Relaxed surfaces of CaY3Sb4S12 (Pm)

Miller indices refer to the conventional cell with roughly a = 10.8 Å, b = 3.9 Å, c = 10.6 Å, beta = 90.0°. A slab's termination, or an adsorbate's site, needn't be the most stable one. Unless it was free, the lattice is the bulk crystal's, which may come from another functional.

A (100) slab (1 Ca, 12 S, 4 Sb and 3 Y atoms), relaxed in r2SCAN+rVV10 with the first 6 atoms held:
20
Lattice="3.779 0 0 0 10.6099 0 0 0 25.9604" pbc="T T F"
S 1.889 5.718 11.569
Y 1.889 10.541 12.238
S 0 8.55 12.591
S 1.889 2.847 13.242
Ca 0 4.918 13.672
S 0 0.191 14.414
S 1.889 1.66 7.495
S 0 4.762 8.241
Y 0 0.132 8.596
Sb 1.889 3.472 9.291
S 1.889 9.021 9.474
Sb 0 7.183 10.562
S 0 1.334 10.824
S 1.889 6.629 15.122
Sb 1.889 1.768 15.406
S 0 3.558 16.482
Sb 0 8.478 16.489
Y 1.889 5.319 17.303
S 1.889 9.817 17.497
S 0 6.814 18.417
